Relaxed structures: Cd(0001) on HfGeO4(001) (scheelite structure)

The metal film is strained to fit the substrate, and the learned potential PET-MAD placed it. DFT then relaxed the substrate's upper half and the film's two nearest planes, with the rest of the film rigid.

The strained film alone (40 Cd atoms), relaxed in r2SCAN+rVV10:
40
Lattice="4.8457 0 0 0 14.537 0 0 0 32.655" pbc="T T F"
Cd 3.766 0.926 18.126
Cd 1.344 2.382 18.147
Cd 3.768 3.836 18.138
Cd 1.342 5.284 18.141
Cd 3.772 6.743 18.083
Cd 1.343 8.195 18.128
Cd 3.766 9.646 18.128
Cd 1.344 11.104 18.124
Cd 1.348 14.011 18.088
Cd 3.763 12.551 18.157
Cd 2.185 3.842 21.032
Cd 2.183 6.748 20.963
Cd 4.609 11.11 21.004
Cd 4.606 14.017 20.978
Cd 2.183 0.933 21.107
Cd 4.607 2.387 21.065
Cd 4.606 5.298 21.149
Cd 4.607 8.203 21.11
Cd 2.185 9.657 21.073
Cd 2.183 12.566 21.153
Cd 3.821 0.948 23.972
Cd 1.398 2.401 23.972
Cd 3.821 3.855 23.972
Cd 1.398 5.309 23.972
Cd 3.821 6.762 23.972
Cd 1.398 8.216 23.972
Cd 3.821 9.67 23.972
Cd 1.398 11.124 23.972
Cd 3.821 12.577 23.972
Cd 1.398 14.031 23.972
Cd 2.205 0.948 26.758
Cd 4.628 2.401 26.758
Cd 2.205 3.855 26.758
Cd 4.628 5.309 26.758
Cd 2.205 6.762 26.758
Cd 4.628 8.216 26.758
Cd 2.205 9.67 26.758
Cd 4.628 11.124 26.758
Cd 2.205 12.577 26.758
Cd 4.628 14.031 26.758

The substrate's slab alone (12 Ge, 12 Hf and 48 O atoms), relaxed in r2SCAN+rVV10:
72
Lattice="4.8457 0 0 0 14.537 0 0 0 32.655" pbc="T T F"
O 1.046 1.183 5.5
O 3.799 3.662 5.5
O 1.046 6.029 5.5
O 3.799 8.507 5.5
O 1.046 10.874 5.5
O 3.799 13.353 5.5
Ge 0 2.422 6.219
Ge 0 7.268 6.219
Ge 0 12.114 6.219
Hf 2.423 0 6.467
Hf 2.423 4.845 6.467
Hf 2.423 9.691 6.467
O 3.605 1.541 7.173
O 1.24 3.304 7.172
O 3.605 6.387 7.173
O 1.24 8.149 7.172
O 3.605 11.232 7.173
O 1.24 12.995 7.172
O 1.325 0.839 8.188
O 3.52 4.006 8.188
O 1.325 5.685 8.188
O 3.52 8.852 8.188
O 1.325 10.53 8.188
O 3.52 13.697 8.188
Ge 0 0 9.004
Hf 2.423 2.423 9.004
Ge 0 4.845 9.004
Hf 2.423 7.268 9.004
Ge 0 9.691 9.004
Hf 2.423 12.114 9.004
O 4.01 1.3 9.866
O 0.836 3.546 9.866
O 4.01 6.145 9.866
O 0.836 8.392 9.866
O 4.01 10.991 9.866
O 0.836 13.237 9.866
O 1.587 1.314 10.798
O 3.259 3.531 10.798
O 1.587 6.16 10.798
O 3.259 8.377 10.798
O 1.587 11.005 10.798
O 3.259 13.223 10.798
Ge 2.422 -0.001 11.643
Hf 0 2.422 11.646
Ge 2.422 4.845 11.643
Hf 0 7.268 11.646
Ge 2.422 9.691 11.643
Hf 0 12.114 11.646
O 3.75 0.838 12.457
O 1.095 4.007 12.457
O 3.75 5.683 12.457
O 1.095 8.853 12.457
O 3.75 10.529 12.457
O 1.095 13.698 12.457
O 1.182 1.541 13.481
O 3.663 3.304 13.481
O 1.182 6.387 13.481
O 3.663 8.149 13.481
O 1.182 11.232 13.481
O 3.663 12.995 13.481
Hf 0 -0.001 14.184
Hf 0 4.845 14.184
Hf 0 9.691 14.184
Ge 2.422 2.422 14.433
Ge 2.422 7.268 14.433
Ge 2.422 12.114 14.433
O 3.468 1.182 15.15
O 1.376 3.663 15.15
O 3.468 6.027 15.15
O 1.376 8.508 15.15
O 3.468 10.873 15.15
O 1.376 13.354 15.15

The strained film alone (40 Cd atoms), relaxed in r2SCAN+rVV10:
40
Lattice="4.8457 0 0 0 14.537 0 0 0 32.655" pbc="T T F"
Cd 4.315 1.105 17.042
Cd 1.892 2.558 17.042
Cd 4.315 4.012 17.042
Cd 1.892 5.466 17.042
Cd 4.315 6.919 17.042
Cd 1.892 8.373 17.042
Cd 4.315 9.827 17.042
Cd 1.892 11.281 17.042
Cd 4.315 12.734 17.042
Cd 1.892 14.188 17.042
Cd 2.733 1.102 19.993
Cd 0.31 2.556 19.993
Cd 2.733 4.01 19.993
Cd 0.31 5.463 19.993
Cd 2.733 6.917 19.993
Cd 0.31 8.371 19.993
Cd 2.733 9.824 19.993
Cd 0.31 11.278 19.993
Cd 2.733 12.732 19.993
Cd 0.31 14.186 19.993
Cd 4.343 1.1 22.93
Cd 1.92 2.553 22.93
Cd 4.343 4.007 22.93
Cd 1.92 5.461 22.93
Cd 4.343 6.915 22.93
Cd 1.92 8.368 22.93
Cd 4.343 9.822 22.93
Cd 1.92 11.276 22.93
Cd 4.343 12.729 22.93
Cd 1.92 14.183 22.93
Cd 2.728 1.1 25.716
Cd 0.305 2.553 25.716
Cd 2.728 4.007 25.716
Cd 0.305 5.461 25.716
Cd 2.728 6.915 25.716
Cd 0.305 8.368 25.716
Cd 2.728 9.822 25.716
Cd 0.305 11.276 25.716
Cd 2.728 12.729 25.716
Cd 0.305 14.183 25.716
